Relaxed point defects in Al2Si2O7 (C2/c)

Each is one defect in a periodic cell, named by the atoms that it adds and removes. Nearby atoms may have rearranged, and its site needn't be the most stable one. Unless it was free, the lattice is the bulk crystal's, which may come from another functional.

One interstitial B atom (Al16BO56Si16, charge +3), loosely relaxed in r2SCAN:
89
Lattice="-0.0106 -3.828 -8.7464 -6.9103 -7.656 0.0002 -10.3654 3.828 0.0003" pbc="T T T"
Al -11.646 -7.083 -8.567
Al -8.225 -10.915 -8.549
Al -8.175 -3.24 -8.537
O -6.495 -10.627 -7.92
O -9.916 -6.917 -7.906
O -12.678 -8.274 -7.83
O -5.643 -8.045 -7.761
O -2.361 -4.462 -7.83
O -9.228 -4.393 -7.791
O -6.5 -3.183 -7.777
O -8.884 -9.424 -7.58
O -12.343 -5.581 -7.58
O -8.888 -1.754 -7.579
O -3.398 -6.97 -7.543
O -5.431 -5.602 -7.49
B -4.806 -6.947 -7.186
Si -16.153 -5.737 -6.913
Si -9.284 -5.728 -6.944
Si -12.726 -1.927 -6.913
Si -5.796 -1.935 -6.94
O -14.66 -6.155 -6.561
O -11.246 -2.512 -6.649
O -7.774 -6.208 -6.489
O -4.31 -2.428 -6.51
Si -9.779 -1.961 -6.199
Si -13.131 -5.764 -6.145
Si -6.338 -5.653 -6.059
Si -2.818 -1.912 -6.146
O -5.26 -6.942 -5.672
O -10.153 -5.593 -5.556
O -6.645 -9.37 -5.526
O -3.088 -5.573 -5.458
O -6.684 -1.779 -5.544
O -9.836 -0.587 -5.39
O -9.711 -8.216 -5.308
O -12.471 -7.004 -5.318
O -9.059 -3.125 -5.28
O -2.102 -3.099 -5.254
O -13.073 -4.461 -5.243
O -6.257 -4.428 -5.094
Al -10.81 -7.089 -4.567
Al -7.405 -3.202 -4.558
Al -14.093 -3.285 -4.528
Al -10.825 0.541 -4.531
Al -9.984 -4.389 -4.19
Al -6.476 -0.559 -4.201
Al -6.455 -8.36 -4.054
Al -2.983 -4.346 -4.145
O -7.224 -6.906 -3.554
O -15.125 -4.52 -3.5
O -11.076 -3.232 -3.482
O -4.818 -0.681 -3.466
O -7.571 0.582 -3.466
O -8.286 -4.476 -3.409
O -4.058 -3.231 -3.362
O -11.678 -0.676 -3.382
O -10.586 -5.896 -3.202
O -14.097 -2.056 -3.226
O -7.169 -2.049 -3.177
O -10.666 1.751 -3.133
Si -14.43 -5.747 -2.584
Si -7.547 -5.681 -2.598
Si -4.098 -1.847 -2.58
Si -11.046 -1.95 -2.546
O -12.939 -5.268 -2.186
O -2.632 -1.297 -2.171
O -6.045 -5.122 -2.001
O -9.526 -1.664 -1.999
Si -11.435 -5.737 -1.789
Si -14.853 -2.012 -1.81
Si -7.962 -1.897 -1.75
Si -1.188 -1.885 -1.719
O -8.374 -5.885 -1.194
O -11.977 -2.078 -1.185
O -5.068 -2.102 -1.225
O -8.4 1.746 -1.19
O -10.702 -4.502 -0.951
O -14.913 -3.333 -0.984
O -3.983 -4.567 -0.927
O -7.63 -3.297 -0.85
O -7.281 -0.697 -0.884
O -0.398 -0.686 -0.903
O -4.525 0.58 -0.918
Al -5.738 -3.727 -0.83
O -11.722 0.658 -0.8
Al -9.058 -4.393 -0.193
Al -12.712 -0.61 -0.177
Al -5.585 -0.575 -0.181
Al -9.087 3.222 -0.204

One interstitial B atom (Al16BO56Si16, charge +1), loosely relaxed in r2SCAN:
89
Lattice="-0.0106 -3.828 -8.7464 -6.9103 -7.656 0.0002 -10.3654 3.828 0.0003" pbc="T T T"
B -7.329 -7.742 -8.678
Al -4.713 -6.98 -8.599
Al -1.392 -3.369 -8.585
Al -8.196 -3.22 -8.556
Al -11.678 -7.07 -8.539
O -6.079 -8.157 -7.985
O -6.604 -10.748 -7.878
O -2.373 -4.585 -7.85
O -9.208 -4.449 -7.853
O -12.656 -8.282 -7.779
O -10.013 -6.966 -7.822
O -6.551 -3.131 -7.794
O -13.495 -3.22 -7.738
O -12.35 -5.588 -7.569
O -5.434 -5.571 -7.57
O -8.92 -1.765 -7.579
O -9.123 -9.707 -7.531
Si -5.938 -9.556 -7
Si -9.269 -5.771 -6.97
Si -12.735 -2.016 -6.894
Si -5.847 -1.947 -6.907
O -14.754 -5.992 -6.686
O -7.758 -6.279 -6.612
O -11.232 -2.49 -6.518
O -4.44 -2.556 -6.383
Si -13.222 -5.694 -6.175
Si -6.284 -5.747 -6.153
Si -9.748 -1.946 -6.158
Si -2.936 -2.055 -6.069
O -6.747 -9.39 -5.594
O -6.754 -1.739 -5.551
O -10.091 -5.608 -5.548
O -3.19 -5.612 -5.476
O -9.825 -8.297 -5.34
O -5.553 -6.986 -5.347
O -12.539 -6.933 -5.326
O -6.349 -4.448 -5.251
O -9.032 -3.137 -5.272
O -9.746 -0.573 -5.348
O -13.193 -4.412 -5.244
O -2.124 -3.185 -5.199
Al -10.836 -7.078 -4.603
Al -14.271 -3.25 -4.528
Al -7.377 -3.243 -4.544
Al -10.801 0.55 -4.549
Al -6.488 -8.217 -4.209
Al -9.932 -4.402 -4.176
Al -6.493 -0.524 -4.22
Al -2.972 -4.427 -4.081
O -7.572 -7.038 -3.546
O -4.821 -0.664 -3.481
O -7.6 0.613 -3.485
O -15.199 -4.495 -3.449
O -8.282 -4.473 -3.354
O -10.999 -3.243 -3.445
O -4.022 -3.221 -3.359
O -11.602 -0.724 -3.39
O -10.643 -5.876 -3.231
O -7.121 -2.011 -3.235
O -10.567 1.76 -3.216
O -14.099 -2.048 -3.15
Si -7.626 -5.781 -2.576
Si -14.486 -5.716 -2.595
Si -4.025 -1.815 -2.609
Si -10.94 -1.963 -2.515
O -2.521 -1.288 -2.322
O -12.984 -5.244 -2.207
O -6.126 -5.345 -2.101
O -9.396 -1.751 -1.95
Si -11.473 -5.679 -1.814
Si -1.097 -1.882 -1.833
Si -7.794 -1.814 -1.775
Si -4.594 -5.748 -1.747
O -8.538 -6.021 -1.214
O -11.873 -2.047 -1.156
O -8.421 1.788 -1.181
O -4.744 -1.896 -1.132
O -10.76 -4.463 -0.95
O -7.211 -0.52 -0.987
O -11.585 0.627 -0.953
O -3.924 -4.518 -0.867
O -14.898 -3.241 -0.865
O -7.051 -2.963 -0.858
O -0.379 -0.704 -0.943
O -4.518 0.703 -0.871
Al -12.577 -0.579 -0.189
Al -5.556 -0.478 -0.16
Al -9.099 3.257 -0.199
Al -9.22 -4.608 -0.006

One interstitial B atom (Al16BO56Si16, charge +2, atomic moments summing to 0.6 μB), loosely relaxed in r2SCAN:
89
Lattice="-0.0106 -3.828 -8.7464 -6.9103 -7.656 0.0002 -10.3654 3.828 0.0003" pbc="T T T"
Al -11.699 -7.105 -8.56
Al -4.632 -7.023 -8.585
Al -1.362 -3.327 -8.573
Al -8.189 -3.221 -8.532
B -7.356 -7.432 -8.041
O -6.576 -10.714 -7.873
O -6.032 -8.077 -7.878
O -9.999 -6.976 -7.871
O -12.675 -8.284 -7.753
O -2.366 -4.531 -7.836
O -9.199 -4.434 -7.792
O -13.426 -3.206 -7.753
O -6.531 -3.136 -7.806
O -9.096 -9.613 -7.589
O -5.342 -5.566 -7.57
O -8.902 -1.754 -7.562
O -12.293 -5.607 -7.546
Si -5.898 -9.557 -6.961
Si -9.296 -5.789 -7.007
O -7.642 -6.433 -6.941
Si -12.715 -1.979 -6.899
Si -5.841 -1.958 -6.892
O -14.713 -5.996 -6.682
O -11.221 -2.44 -6.501
O -4.414 -2.555 -6.412
Si -6.192 -5.768 -6.182
Si -13.181 -5.719 -6.157
Si -2.909 -2.04 -6.118
Si -9.736 -1.911 -6.138
O -6.73 -9.367 -5.573
O -9.951 -5.667 -5.527
O -3.215 -5.618 -5.501
O -6.72 -1.782 -5.498
O -9.783 -8.299 -5.355
O -12.509 -6.956 -5.294
O -5.544 -6.984 -5.322
O -6.533 -4.51 -5.334
O -9.725 -0.532 -5.337
O -13.152 -4.425 -5.242
O -2.116 -3.183 -5.247
O -9.054 -3.108 -5.24
Al -10.805 -7.121 -4.577
Al -14.232 -3.277 -4.515
Al -7.407 -3.244 -4.515
Al -10.813 0.562 -4.541
Al -6.484 -8.222 -4.156
Al -9.935 -4.399 -4.169
Al -6.475 -0.561 -4.166
Al -2.982 -4.429 -4.124
O -7.543 -7.009 -3.501
O -15.18 -4.528 -3.452
O -4.8 -0.703 -3.468
O -11.036 -3.263 -3.448
O -4.063 -3.261 -3.405
O -11.648 -0.716 -3.414
O -7.574 0.566 -3.428
O -8.291 -4.458 -3.342
O -10.635 -5.89 -3.241
O -14.062 -2.065 -3.158
O -10.607 1.775 -3.2
O -7.115 -2.088 -3.129
Si -14.478 -5.74 -2.577
Si -7.556 -5.717 -2.571
Si -4.073 -1.893 -2.594
Si -10.999 -1.959 -2.548
O -12.982 -5.256 -2.187
O -2.581 -1.398 -2.201
O -6.06 -5.243 -2.144
O -9.475 -1.642 -2.035
Si -11.476 -5.715 -1.828
Si -4.558 -5.737 -1.761
Si -1.098 -1.907 -1.786
Si -7.924 -1.885 -1.727
O -8.411 -5.889 -1.159
O -11.891 -2.074 -1.161
O -4.914 -2.026 -1.165
O -8.414 1.764 -1.165
O -10.769 -4.499 -0.961
O -14.918 -3.243 -0.898
O -7.251 -0.672 -0.885
O -0.39 -0.69 -0.928
O -11.486 0.589 -0.916
O -4.513 0.629 -0.93
O -3.868 -4.54 -0.845
O -7.78 -3.204 -0.661
Al -12.513 -0.597 -0.17
Al -5.567 -0.505 -0.177
Al -9.093 3.258 -0.195
Al -9.177 -4.534 -0.135

One interstitial Mg atom (Al16MgO56Si16, charge +2), loosely relaxed in r2SCAN:
89
Lattice="-0.0106 -3.828 -8.7464 -6.9103 -7.656 0.0002 -10.3654 3.828 0.0003" pbc="T T T"
Al -8.177 -10.943 -8.611
Al -11.655 -7.065 -8.571
Al -8.192 -3.229 -8.587
Al -4.768 -7.078 -8.534
O -16.879 -6.953 -7.852
O -9.923 -6.938 -7.855
O -9.327 -4.339 -7.879
O -12.696 -8.234 -7.827
O -2.354 -4.375 -7.801
O -13.458 -3.115 -7.818
O -6.539 -3.126 -7.826
O -5.921 -8.223 -7.705
O -8.853 -9.38 -7.58
O -12.286 -5.576 -7.566
O -5.418 -5.566 -7.559
O -8.867 -1.748 -7.59
Si -16.102 -5.838 -6.953
Si -9.335 -5.642 -7.011
Si -12.732 -1.909 -6.958
Si -5.858 -1.904 -6.964
Mg -7.755 -7.998 -6.591
O -14.621 -6.257 -6.574
O -7.765 -6.089 -6.576
O -11.232 -2.381 -6.567
O -4.36 -2.417 -6.548
Si -13.121 -5.752 -6.153
Si -2.874 -2.006 -6.181
Si -9.729 -1.899 -6.185
Si -6.205 -5.63 -6.121
O -6.682 -9.372 -5.567
O -10.107 -5.581 -5.567
O -6.694 -1.726 -5.556
O -3.227 -5.583 -5.546
O -9.589 -8.227 -5.426
O -9.731 -0.529 -5.359
O -12.407 -6.963 -5.304
O -5.606 -6.923 -5.281
O -13.195 -4.419 -5.3
O -9.029 -3.103 -5.298
O -2.113 -3.137 -5.29
O -6.241 -4.331 -5.246
Al -10.738 -7.1 -4.58
Al -14.24 -3.244 -4.565
Al -7.368 -3.199 -4.549
Al -10.814 0.541 -4.534
Al -9.935 -4.372 -4.196
Al -3.006 -4.418 -4.154
Al -6.424 -0.557 -4.19
Al -6.416 -8.231 -4.065
O -7.569 -7.057 -3.507
O -15.13 -4.505 -3.455
O -8.258 -4.499 -3.464
O -11.688 -0.697 -3.458
O -4.726 -0.719 -3.514
O -7.495 0.612 -3.478
O -11.001 -3.233 -3.446
O -4.028 -3.246 -3.396
O -10.581 -5.888 -3.223
O -14.054 -2.056 -3.189
O -7.117 -2.035 -3.186
O -10.593 1.766 -3.203
Si -14.415 -5.723 -2.598
Si -7.55 -5.722 -2.623
Si -10.992 -1.904 -2.575
Si -4.06 -1.895 -2.565
O -6.054 -5.281 -2.199
O -12.936 -5.213 -2.214
O -9.486 -1.45 -2.172
O -2.57 -1.365 -2.194
Si -11.456 -5.721 -1.828
Si -4.549 -5.733 -1.786
Si -7.976 -1.893 -1.782
Si -1.096 -1.898 -1.791
O -8.408 -5.899 -1.205
O -11.86 -2.04 -1.174
O -4.924 -2.043 -1.159
O -8.375 1.774 -1.204
O -10.764 -4.499 -0.953
O -14.905 -3.239 -0.924
O -7.956 -3.241 -0.906
O -7.282 -0.689 -0.904
O -0.356 -0.691 -0.945
O -11.497 0.602 -0.934
O -4.553 0.613 -0.947
O -3.892 -4.54 -0.85
Al -9.115 -4.406 -0.34
Al -12.546 -0.558 -0.183
Al -5.606 -0.546 -0.199
Al -9.048 3.243 -0.22

One interstitial Mg atom (Al16MgO56Si16), loosely relaxed in r2SCAN:
89
Lattice="-0.0106 -3.828 -8.7464 -6.9103 -7.656 0.0002 -10.3654 3.828 0.0003" pbc="T T T"
Al -11.845 -7.122 -8.654
Al -8.22 -10.929 -8.588
Al -4.633 -7.11 -8.563
Al -8.268 -3.319 -8.546
O -12.98 -8.245 -7.936
O -10.223 -7.013 -7.924
O -16.908 -6.938 -7.884
O -9.418 -4.436 -7.881
O -6.556 -3.171 -7.855
O -13.391 -3.15 -7.853
O -5.8 -8.226 -7.782
O -2.376 -4.417 -7.802
O -8.847 -9.363 -7.608
O -12.443 -5.636 -7.639
O -8.813 -1.756 -7.574
Mg -7.212 -6.935 -7.539
O -5.519 -5.628 -7.508
Si -9.314 -5.846 -7.046
Si -12.65 -1.962 -6.984
Si -5.906 -1.893 -7.035
Si -16.2 -5.812 -6.947
O -11.136 -2.431 -6.757
O -4.334 -2.166 -6.795
O -14.726 -6.299 -6.567
Si -13.205 -5.856 -6.2
Si -9.733 -1.875 -6.202
Si -2.85 -1.882 -6.225
Si -5.676 -5.296 -5.817
O -6.72 -9.342 -5.595
O -10.184 -5.612 -5.603
O -7.146 -4.736 -5.587
O -6.677 -1.875 -5.559
O -13.323 -1.978 -5.51
O -12.499 -7.093 -5.366
O -2.194 -3.121 -5.377
O -9.816 -0.49 -5.421
O -9.711 -8.249 -5.298
O -13.193 -4.571 -5.282
O -5.481 -6.852 -5.245
O -9.146 -3.037 -5.222
O -4.766 -4.197 -5.15
Al -10.825 -7.105 -4.628
Al -7.48 -3.319 -4.606
Al -10.925 0.582 -4.592
Al -14.147 -3.339 -4.52
Al -3.193 -4.371 -4.297
Al -6.482 -8.172 -4.205
Al -10.028 -4.409 -4.244
Al -6.461 -0.676 -4.185
O -11.731 -0.723 -3.561
O -7.536 -7.013 -3.471
O -15.199 -4.604 -3.507
O -11.153 -3.301 -3.498
O -4.795 -0.76 -3.478
O -7.549 0.484 -3.461
O -8.394 -4.474 -3.368
O -10.685 -5.927 -3.263
O -10.712 1.821 -3.262
O -7.153 -2.162 -3.188
O -14.098 -2.08 -3.205
O -3.689 -3.191 -3.104
Si -11.088 -1.935 -2.678
Si -14.523 -5.817 -2.626
Si -7.613 -5.698 -2.591
Si -4 -1.799 -2.48
O -13.044 -5.276 -2.263
O -6.105 -5.192 -2.196
O -9.545 -1.599 -2.231
O -2.587 -1.117 -2.053
Si -11.558 -5.772 -1.883
Si -4.599 -5.725 -1.826
Si -8.038 -1.986 -1.8
Si -1.141 -1.832 -1.821
O -11.926 -2.063 -1.252
O -8.476 -5.907 -1.196
O -8.436 1.688 -1.199
O -4.915 -2.037 -1.095
O -10.89 -4.563 -1.007
O -14.984 -3.26 -1.009
O -11.567 0.614 -1.044
O -4.658 0.564 -1.002
O -3.892 -4.592 -0.859
O -7.339 -0.791 -0.899
O -0.359 -0.706 -0.909
O -8.01 -3.28 -0.79
Al -9.281 -4.44 -0.253
Al -12.528 -0.596 -0.257
Al -5.666 -0.576 -0.183
Al -9.057 3.221 -0.217

One interstitial Mg atom (Al16MgO56Si16, charge +1, atomic moments summing to 0.4 μB), relaxed in r2SCAN:
89
Lattice="-0.0106 -3.828 -8.7464 -6.9103 -7.656 0.0002 -10.3654 3.828 0.0003" pbc="T T T"
Al -11.668 -7.089 -8.569
Al -8.21 -3.25 -8.587
Al -1.283 -3.302 -8.597
Al -4.774 -7.099 -8.53
O -9.357 -4.356 -7.891
O -12.716 -8.261 -7.835
O -16.888 -6.987 -7.848
O -9.949 -6.949 -7.849
O -2.363 -4.413 -7.806
O -13.463 -3.143 -7.816
O -6.56 -3.15 -7.821
O -5.895 -8.256 -7.698
O -8.884 -9.427 -7.566
O -12.305 -5.6 -7.566
O -5.422 -5.582 -7.555
O -8.882 -1.77 -7.59
Si -16.097 -5.874 -6.951
Si -9.349 -5.655 -7.01
Si -12.737 -1.938 -6.955
Si -5.875 -1.926 -6.964
Mg -7.756 -8.013 -6.592
O -14.621 -6.324 -6.566
O -7.777 -6.08 -6.568
O -11.24 -2.419 -6.562
O -4.386 -2.457 -6.542
Si -13.134 -5.779 -6.151
Si -2.9 -2.034 -6.171
Si -9.739 -1.928 -6.182
Si -6.213 -5.639 -6.115
O -6.675 -9.419 -5.565
O -10.126 -5.593 -5.564
O -6.711 -1.74 -5.558
O -3.229 -5.61 -5.542
O -9.621 -8.254 -5.416
O -12.414 -6.983 -5.299
O -5.613 -6.935 -5.276
O -13.212 -4.445 -5.298
O -2.133 -3.167 -5.281
O -9.03 -3.134 -5.305
O -9.745 -0.572 -5.339
O -6.222 -4.338 -5.235
Al -10.746 -7.117 -4.574
Al -14.257 -3.265 -4.565
Al -7.371 -3.221 -4.55
Al -10.826 0.522 -4.536
Al -9.935 -4.394 -4.191
Al -3.026 -4.435 -4.154
Al -6.437 -0.569 -4.194
Al -6.441 -8.248 -4.077
O -7.567 -7.074 -3.466
O -15.148 -4.522 -3.454
O -8.258 -4.52 -3.468
O -11.711 -0.715 -3.455
O -4.745 -0.732 -3.503
O -7.497 0.602 -3.472
O -4.047 -3.263 -3.392
O -10.988 -3.243 -3.439
O -10.593 -5.901 -3.216
O -14.071 -2.075 -3.189
O -7.135 -2.04 -3.199
O -10.606 1.745 -3.199
Si -14.425 -5.732 -2.596
Si -7.553 -5.73 -2.602
Si -10.998 -1.91 -2.574
Si -4.074 -1.911 -2.562
O -6.06 -5.265 -2.182
O -12.945 -5.216 -2.21
O -9.5 -1.412 -2.188
O -2.585 -1.381 -2.189
Si -11.464 -5.731 -1.819
Si -4.56 -5.742 -1.783
Si -7.999 -1.89 -1.8
Si -1.108 -1.914 -1.79
O -8.416 -5.91 -1.191
O -11.862 -2.059 -1.173
O -4.933 -2.059 -1.155
O -8.381 1.761 -1.2
O -3.888 -4.552 -0.858
O -10.764 -4.518 -0.94
O -14.919 -3.252 -0.926
O -7.993 -3.245 -0.949
O -7.295 -0.7 -0.91
O -0.37 -0.711 -0.937
O -11.507 0.585 -0.933
O -4.576 0.598 -0.945
Al -9.108 -4.414 -0.311
Al -12.55 -0.579 -0.181
Al -5.622 -0.567 -0.195
Al -9.062 3.228 -0.218

One interstitial Na atom (Al32NaO112Si32, charge +1), relaxed in r2SCAN:
177
Lattice="-3.4657 7.656 -8.7463 -3.4657 -7.656 -8.7463 -13.8205 0 0.0004" pbc="T T T"
O -16.188 -0.605 -16.581
O -9.272 -0.609 -16.576
O -20.377 0.695 -16.575
O -13.462 0.685 -16.571
O -18.161 1.393 -15.307
O -11.251 1.391 -15.309
Si -13.213 -1.939 -14.916
Si -6.297 -1.929 -14.914
Si -16.665 1.886 -14.919
Si -9.756 1.886 -14.916
O -10.141 -1.773 -14.291
O -17.058 -1.747 -14.295
O -13.587 2.055 -14.284
O -6.682 2.051 -14.284
O -13.23 -0.61 -14.042
O -6.313 -0.605 -14.034
O -15.945 0.696 -14.04
O -9.041 0.685 -14.046
Al -10.828 -3.259 -13.313
Al -17.732 -3.225 -13.296
Al -14.276 0.572 -13.309
Al -7.378 0.562 -13.305
Al -16.857 -0.554 -12.934
Al -9.956 -0.566 -12.935
Al -6.488 3.236 -12.912
Al -13.386 3.254 -12.922
O -18.635 -4.523 -12.225
O -11.734 -4.522 -12.205
O -14.434 -3.221 -12.192
O -7.542 -3.222 -12.205
O -15.192 -0.681 -12.192
O -8.291 -0.689 -12.202
O -17.91 0.609 -12.189
O -11.002 0.599 -12.178
O -18.634 3.139 -12.189
O -11.725 3.134 -12.18
O -14.438 4.435 -12.19
O -7.529 4.428 -12.197
O -10.645 -2.054 -11.95
O -17.557 -2.034 -11.941
O -14.079 1.769 -11.937
O -7.177 1.764 -11.94
Si -14.463 -1.886 -11.341
Si -7.58 -1.891 -11.336
Si -17.919 1.936 -11.316
Si -11.014 1.93 -11.31
O -9.516 -5.229 -10.952
O -16.436 -5.245 -10.947
O -12.982 -1.385 -10.914
O -6.09 -1.389 -10.933
O -16.419 2.411 -10.921
O -9.519 2.426 -10.918
Si -14.936 -5.721 -10.553
Si -8.022 -5.726 -10.56
Si -11.486 -1.892 -10.538
Si -4.602 -1.886 -10.543
Si -14.923 1.927 -10.525
Si -8.024 1.932 -10.526
Si -11.459 5.766 -10.535
Si -4.574 5.772 -10.53
O -11.858 -5.892 -9.93
O -4.955 -5.887 -9.932
O -15.329 -2.066 -9.934
O -8.43 -2.064 -9.928
O -11.867 1.765 -9.896
O -4.941 1.777 -9.903
O -15.3 5.619 -9.928
O -8.394 5.601 -9.921
O -14.22 -4.518 -9.68
O -7.309 -4.523 -9.69
O -11.505 -3.227 -9.673
O -4.597 -3.22 -9.678
O -3.887 -0.675 -9.675
O -14.932 0.585 -9.65
O -8.038 0.595 -9.665
O -7.301 3.134 -9.665
O -11.499 4.436 -9.666
O -4.601 4.436 -9.679
O -10.78 -0.701 -9.643
O -14.224 3.128 -9.639
Al -12.545 -4.42 -8.957
Al -16.052 -0.596 -9.028
Al -5.649 -4.401 -8.948
Al -9.097 -0.575 -8.938
Al -12.545 3.264 -8.929
Al -5.638 3.263 -8.928
Al -15.999 7.1 -8.935
Al -9.082 7.09 -8.936
Al -11.659 -7.093 -8.565
Al -4.759 -7.084 -8.561
Al -15.124 -3.282 -8.581
Al -8.226 -3.275 -8.579
Al -15.128 4.428 -8.572
Al -8.208 4.396 -8.558
Al -11.661 0.562 -8.534
Al -4.748 0.584 -8.536
O -16.32 3.33 -7.92
O -16.174 -4.429 -7.811
O -9.269 -4.439 -7.824
O -13.456 -3.148 -7.828
O -6.566 -3.145 -7.843
O -5.776 -0.611 -7.8
O -16.846 0.728 -7.832
O -9.996 0.681 -7.821
O -9.264 3.221 -7.829
O -13.47 4.507 -7.802
O -6.542 4.514 -7.819
O -12.714 -0.622 -7.741
O -12.355 -5.605 -7.585
O -5.448 -5.6 -7.587
O -15.872 -1.791 -7.602
O -8.882 -1.777 -7.582
O -5.432 2.056 -7.565
O -15.799 5.908 -7.574
O -8.897 5.882 -7.581
O -12.317 2.08 -7.55
Si -16.192 -5.77 -6.95
Si -9.28 -5.77 -6.955
Si -5.863 -1.955 -6.959
Si -9.275 1.889 -6.965
Si -16.259 2.045 -7.006
Si -12.74 5.727 -6.956
Si -5.824 5.718 -6.954
Si -12.657 -2.023 -6.946
O -11.183 -2.514 -6.572
O -4.386 -2.511 -6.551
Na -14.689 -0.274 -6.57
O -7.784 1.392 -6.561
O -14.693 1.786 -6.567
O -11.245 5.231 -6.567
O -4.327 5.232 -6.556
Si -9.707 -1.957 -6.165
Si -2.91 -2.022 -6.179
Si -6.293 1.889 -6.158
Si -13.13 2.046 -6.117
O -10.136 2.054 -5.559
O -3.246 2.077 -5.571
O -13.518 -1.791 -5.524
O -6.688 -1.777 -5.543
O -2.849 -0.622 -5.383
O -13.216 -4.428 -5.313
O -6.301 -4.439 -5.301
O -9.004 -3.146 -5.281
O -2.114 -3.149 -5.297
O -9.794 -0.613 -5.323
O -12.543 0.729 -5.293
O -5.571 0.682 -5.303
O -6.305 3.222 -5.295
O -15.924 4.508 -5.32
O -9.03 4.512 -5.305
O -13.078 3.328 -5.199
Al -10.821 0.582 -4.588
Al -3.905 0.559 -4.588
Al -14.267 -3.28 -4.543
Al -7.344 -3.274 -4.545
Al -6.472 -0.575 -4.187
Al -9.931 3.261 -4.196
Al -3.026 3.263 -4.193
Al -13.342 -0.593 -4.099
O -4.789 -0.703 -3.482
O -14.46 0.59 -3.478
O -7.531 0.595 -3.46
O -11.687 -0.676 -3.45
O -14.065 -2.062 -3.192
O -7.142 -2.063 -3.197
O -10.628 1.775 -3.22
O -3.702 1.763 -3.227
Si -10.971 -1.886 -2.581
Si -4.085 -1.893 -2.586
Si -14.467 1.929 -2.599
Si -7.545 1.932 -2.598
O -9.483 -1.387 -2.193
O -2.59 -1.383 -2.207
O -7.281 -0.688 -0.922
O -0.377 -0.68 -0.933
O -11.481 0.608 -0.934
O -4.569 0.598 -0.946

One interstitial S atom (Al16O56SSi16, charge -2), loosely relaxed in r2SCAN:
89
Lattice="-0.0106 -3.828 -8.7464 -6.9103 -7.656 0.0002 -10.3654 3.828 0.0003" pbc="T T T"
Al -8.243 -3.267 -8.56
Al -8.185 -10.878 -8.542
Al -11.633 -7.089 -8.533
Al -4.725 -7.172 -8.447
S -6.759 -8.088 -8.175
O -13.343 -3.024 -7.97
O -12.702 -8.308 -7.872
O -9.376 -4.396 -7.873
O -16.888 -7.037 -7.779
O -9.957 -6.941 -7.789
O -2.287 -4.39 -7.764
O -6.583 -3.177 -7.82
O -9.046 -9.497 -7.608
O -12.441 -5.644 -7.613
O -8.911 -1.793 -7.567
O -5.361 -5.546 -7.5
O -14.815 -4.719 -7.137
Si -5.858 -1.957 -6.976
Si -12.697 -1.927 -6.971
Si -16.081 -5.813 -6.913
Si -9.323 -5.687 -6.94
O -11.235 -2.487 -6.554
O -4.394 -2.476 -6.519
O -7.809 -5.957 -6.448
O -14.788 -6.78 -6.292
Si -13.477 -5.734 -6.263
Si -9.755 -1.958 -6.157
Si -2.904 -1.941 -6.172
Si -6.253 -5.672 -6.114
O -3.209 -5.623 -5.566
O -6.716 -1.768 -5.589
O -6.634 -9.466 -5.504
O -10.19 -5.555 -5.545
O -12.525 -6.932 -5.354
O -9.833 -8.237 -5.339
O -9.012 -3.162 -5.319
O -2.164 -3.109 -5.277
O -5.621 -6.916 -5.239
O -13.225 -4.51 -5.198
O -6.171 -4.346 -5.232
O -9.862 -0.67 -5.248
Al -10.905 -7.047 -4.608
Al -14.281 -3.283 -4.585
Al -7.349 -3.245 -4.572
Al -10.853 0.577 -4.56
Al -6.521 -0.484 -4.302
Al -6.493 -8.243 -4.184
Al -9.935 -4.392 -4.171
Al -3.081 -4.392 -4.199
O -7.6 -7.118 -3.459
O -8.242 -4.577 -3.541
O -11.806 -0.672 -3.461
O -4.851 -0.687 -3.479
O -15.207 -4.506 -3.425
O -10.888 -3.155 -3.417
O -4.11 -3.214 -3.432
O -7.479 0.625 -3.358
O -7.226 -1.978 -3.279
O -10.662 -5.862 -3.2
O -14.089 -2.07 -3.223
O -10.652 1.772 -3.2
Si -7.577 -5.765 -2.625
Si -14.437 -5.67 -2.556
Si -4.137 -1.87 -2.573
Si -10.983 -1.798 -2.595
O -6.065 -5.287 -2.295
O -9.553 -1.06 -2.337
O -12.961 -5.13 -2.152
O -2.626 -1.389 -2.182
Si -8.135 -1.748 -1.928
Si -11.479 -5.689 -1.762
Si -4.578 -5.718 -1.814
Si -1.129 -1.884 -1.794
O -8.487 -3.134 -1.304
O -8.424 -5.921 -1.221
O -11.767 -2.039 -1.163
O -4.938 -2.059 -1.139
O -8.376 1.794 -1.146
O -3.837 -4.524 -0.967
O -11.471 0.582 -0.98
O -10.737 -4.544 -0.865
O -14.971 -3.21 -0.922
O -7.346 -0.738 -0.893
O -0.39 -0.699 -0.92
O -4.659 0.6 -0.95
Al -8.983 -4.362 -0.18
Al -12.532 -0.576 -0.208
Al -5.65 -0.619 -0.192
Al -9.092 3.26 -0.159
